Relaxed structures: Ag9In4 with Au on 7 of 36 Ag sites and Zn on 5 of 16 In sites

The cell and atoms relaxed within their starting symmetry. The learned potential PET-MAD chose the sites of any additives.

The crystal (Ag29Au7In11Zn5), relaxed in r2SCAN:
52
Lattice="9.7906 0.0137 0.0081 0.0137 9.8257 -0.0083 0.0081 -0.0083 9.8207" pbc="T T T"
Ag 6.326 0.01 0.013
Ag 0.019 3.522 0.021
In 3.069 3.149 0.247
In 6.765 6.774 0.334
Ag 1.108 1.076 1.059
Ag 8.816 8.798 1.052
Ag 4.891 4.906 1.481
Ag 8.064 1.71 1.708
Ag 1.74 8.101 1.734
Au 7.842 4.602 1.807
Au 4.654 7.998 1.831
Ag 5.141 1.861 1.863
Au 1.889 5.185 1.873
In 9.429 6.681 2.978
In 0.286 3.136 3.063
In 6.806 9.44 3.087
In 3.074 0.248 3.156
Ag 6.365 6.416 3.434
Ag 0.062 0.069 3.507
Ag 3.463 3.493 3.495
Zn 3.552 6.332 3.639
Zn 6.163 3.665 3.681
Au 7.9 1.834 4.613
Au 1.578 7.856 4.752
Ag 4.865 1.492 4.91
Ag 8.317 4.939 4.934
Ag 1.442 4.919 4.96
Ag 5.025 8.357 4.992
Ag 1.848 1.91 5.18
Ag 8.079 7.83 5.273
Zn 6.064 6.07 6.071
Ag 0.013 0.003 6.32
Zn 3.639 3.69 6.259
Ag 6.394 3.418 6.426
Ag 3.404 6.449 6.404
In 6.769 0.321 6.743
In 9.414 3.042 6.742
In 3.056 9.458 6.678
Zn 0.362 6.745 6.831
Au 4.626 1.808 7.943
Au 1.711 4.695 7.866
Ag 8.005 5.291 7.864
Ag 5.259 7.949 7.949
Ag 1.732 1.715 8.078
Ag 8.187 8.113 8.104
Ag 4.984 4.989 8.344
Ag 1.117 8.751 8.743
Ag 8.801 1.049 8.8
In 6.756 3.058 9.426
In 3.061 6.703 9.471
Ag 0.049 6.309 9.776
Ag 3.548 9.82 9.811
